Relaxed structures: Im-3m Na(110) on Pnma TiB(001)

3 cells of Na(110) on 2 of TiB(001), with [1-10] along [010]; the film is strained by +3.0% and −2.8% in the plane and +0.5% along its normal. The learned potential PET-MAD placed the film on the substrate, for up to three pairs of terminations. DFT then relaxed up to 6 Å on each side of the interface, with the rest of the substrate held and the rest of the film rigid, and the same atoms of each slab alone.

The interface (B24Na12Ti24), relaxed in r2SCAN+rVV10:
60
Lattice="-6.0944 0 0 -3.0472 -6.1006 0 0 0 38.4" pbc="T T F"
Ti -6.859 -1.83 7.52
Ti -3.812 -1.83 7.52
B -5.334 -0.266 7.798
B -2.286 -0.266 7.798
B -6.857 -5.898 8.472
B -3.81 -5.898 8.472
Ti -5.333 -4.15 8.63
Ti -2.286 -4.15 8.63
Ti -5.335 -1.107 9.847
Ti -2.288 -1.107 9.847
B -6.857 -2.878 9.892
B -3.81 -2.878 9.892
B -5.334 -3.244 10.8
B -2.287 -3.244 10.8
Ti -6.857 -5.022 10.912
Ti -3.809 -5.022 10.912
Ti -6.856 -1.967 12.077
Ti -3.808 -1.967 12.077
B -5.332 -0.182 12.183
B -2.285 -0.182 12.183
B -6.856 -5.917 13.083
B -3.809 -5.917 13.083
Ti -5.333 -4.133 13.184
Ti -2.285 -4.133 13.184
Ti -5.333 -1.083 14.348
Ti -2.285 -1.083 14.348
B -6.856 -2.866 14.449
B -3.809 -2.866 14.449
B -5.332 -3.232 15.352
B -2.285 -3.233 15.351
Ti -6.856 -5.017 15.463
Ti -3.808 -5.017 15.463
Ti -6.857 -1.964 16.633
Ti -3.809 -1.964 16.633
B -5.333 -0.188 16.747
B -2.286 -0.189 16.741
B -6.856 -5.917 17.661
B -3.809 -5.917 17.66
Ti -5.333 -4.146 17.683
Ti -2.287 -4.148 17.693
Ti -5.333 -1.091 18.901
Ti -2.285 -1.104 18.884
B -6.859 -2.882 19.037
B -3.808 -2.882 19.038
B -5.335 -3.312 19.758
B -2.288 -3.341 19.784
Ti -6.827 -4.963 20.008
Ti -3.843 -4.964 20.009
Na -6.851 -2.024 21.72
Na -3.807 -2.013 21.714
Na -8.383 -5.093 22.745
Na -5.336 -5.13 24.34
Na -2.29 -2.978 25.313
Na -5.341 -1.19 25.281
Na -8.592 -5.14 28.147
Na -5.545 -3.106 28.147
Na -2.498 -1.073 28.147
Na -5.545 -5.136 31.118
Na -2.498 -3.102 31.118
Na -5.545 -1.068 31.118

The strained slab of Im-3m Na(110) alone (Na12), relaxed in r2SCAN+rVV10:
12
Lattice="-6.0944 0 0 -3.0472 -6.1006 0 0 0 22.4" pbc="T T F"
Na -8.527 -5.166 6.768
Na -5.479 -3.132 6.772
Na -2.438 -1.099 6.764
Na -5.49 -5.17 9.697
Na -2.442 -3.133 9.693
Na -5.498 -1.095 9.699
Na -8.568 -5.173 12.665
Na -5.521 -3.14 12.665
Na -2.474 -1.106 12.665
Na -5.521 -5.169 15.636
Na -2.474 -3.136 15.636
Na -5.521 -1.102 15.636

The interface (B24Na12Ti24), relaxed in r2SCAN+rVV10:
60
Lattice="-6.0944 0 0 -3.0472 -6.1006 0 0 0 38.4" pbc="T T F"
Ti -6.857 -4.95 7.311
Ti -3.81 -4.95 7.311
B -5.335 -3.392 7.444
B -2.287 -3.392 7.444
Ti -6.857 -1.987 8.301
Ti -3.809 -1.987 8.301
B -5.334 -0.186 8.557
B -2.287 -0.186 8.557
B -6.857 -5.951 9.411
B -3.81 -5.951 9.411
Ti -5.334 -4.155 9.576
Ti -2.287 -4.155 9.576
Ti -5.333 -1.11 10.682
Ti -2.286 -1.11 10.682
B -6.857 -2.881 10.812
B -3.81 -2.881 10.812
B -5.334 -3.236 11.718
B -2.287 -3.236 11.718
Ti -6.857 -5.032 11.821
Ti -3.81 -5.032 11.821
Ti -6.856 -1.967 12.966
Ti -3.809 -1.967 12.966
B -5.333 -0.184 13.068
B -2.285 -0.184 13.068
B -6.856 -5.917 13.978
B -3.809 -5.917 13.978
Ti -5.333 -4.133 14.08
Ti -2.285 -4.133 14.08
Ti -5.332 -1.076 15.245
Ti -2.287 -1.076 15.245
B -6.856 -2.873 15.325
B -3.809 -2.87 15.329
B -5.332 -3.231 16.248
B -2.286 -3.23 16.248
Ti -6.856 -4.994 16.359
Ti -3.809 -4.992 16.36
Ti -6.855 -1.952 17.479
Ti -3.808 -1.967 17.503
B -5.332 -0.172 17.628
B -2.286 -0.172 17.629
B -6.855 -5.928 18.468
B -3.808 -5.919 18.473
Ti -5.335 -4.121 18.739
Ti -2.285 -4.121 18.739
B -6.856 -2.706 19.555
B -3.81 -2.729 19.674
Ti -5.333 -1.142 19.737
Ti -2.286 -1.142 19.737
Na -3.813 -4.662 21.677
Na -6.859 -3.079 22.106
Na -3.81 -0.864 22.639
Na -0.76 -0.764 24.987
Na -3.809 -2.975 25.318
Na -6.853 -4.802 25.363
Na -3.837 -4.88 28.283
Na -6.884 -2.846 28.283
Na -3.837 -0.813 28.283
Na -6.884 -4.876 31.255
Na -3.836 -2.842 31.255
Na -0.789 -0.809 31.255

The interface (B24Na12Ti24), relaxed in r2SCAN+rVV10:
60
Lattice="-6.0944 0 0 -3.0472 -6.1006 0 0 0 38.4" pbc="T T F"
Ti -6.862 -4.996 7.274
Ti -3.814 -4.996 7.274
Ti -6.859 -1.969 8.282
Ti -3.812 -1.969 8.282
B -5.337 -0.173 8.382
B -2.29 -0.173 8.382
B -6.859 -5.95 9.317
B -3.811 -5.95 9.317
Ti -5.334 -4.127 9.407
Ti -2.287 -4.127 9.407
Ti -5.335 -1.113 10.54
Ti -2.287 -1.113 10.54
B -6.858 -2.879 10.691
B -3.811 -2.879 10.691
B -5.335 -3.244 11.593
B -2.288 -3.244 11.593
Ti -6.857 -5.033 11.682
Ti -3.81 -5.033 11.682
Ti -6.856 -1.967 12.833
Ti -3.809 -1.967 12.833
B -5.333 -0.184 12.934
B -2.285 -0.184 12.934
B -6.856 -5.917 13.845
B -3.809 -5.917 13.845
Ti -5.333 -4.133 13.946
Ti -2.285 -4.133 13.946
Ti -5.332 -1.083 15.114
Ti -2.286 -1.083 15.114
B -6.856 -2.86 15.214
B -3.809 -2.86 15.214
B -5.332 -3.228 16.125
B -2.285 -3.228 16.125
Ti -6.856 -5 16.196
Ti -3.809 -5.001 16.192
Ti -6.855 -1.995 17.414
Ti -3.808 -1.991 17.412
B -5.331 -0.189 17.429
B -2.286 -0.188 17.429
B -6.855 -5.928 18.288
B -3.808 -5.934 18.27
Ti -2.296 -4.203 18.549
Ti -5.321 -4.204 18.55
Ti -5.339 -0.95 19.594
Ti -2.281 -0.948 19.595
B -6.857 -2.74 19.808
B -3.81 -2.736 19.79
B -5.332 -2.967 20.364
B -2.286 -2.964 20.361
Na -6.857 -4.927 21.608
Na -3.81 -4.287 21.998
Na -6.852 -1.775 22.398
Na -3.785 -1.611 24.744
Na -3.777 -5.696 25.272
Na -6.829 -3.773 25.255
Na -6.833 -5.732 28.196
Na -3.786 -3.699 28.196
Na -6.833 -1.665 28.196
Na -3.786 -5.729 31.168
Na -6.833 -3.695 31.168
Na -3.786 -1.661 31.168
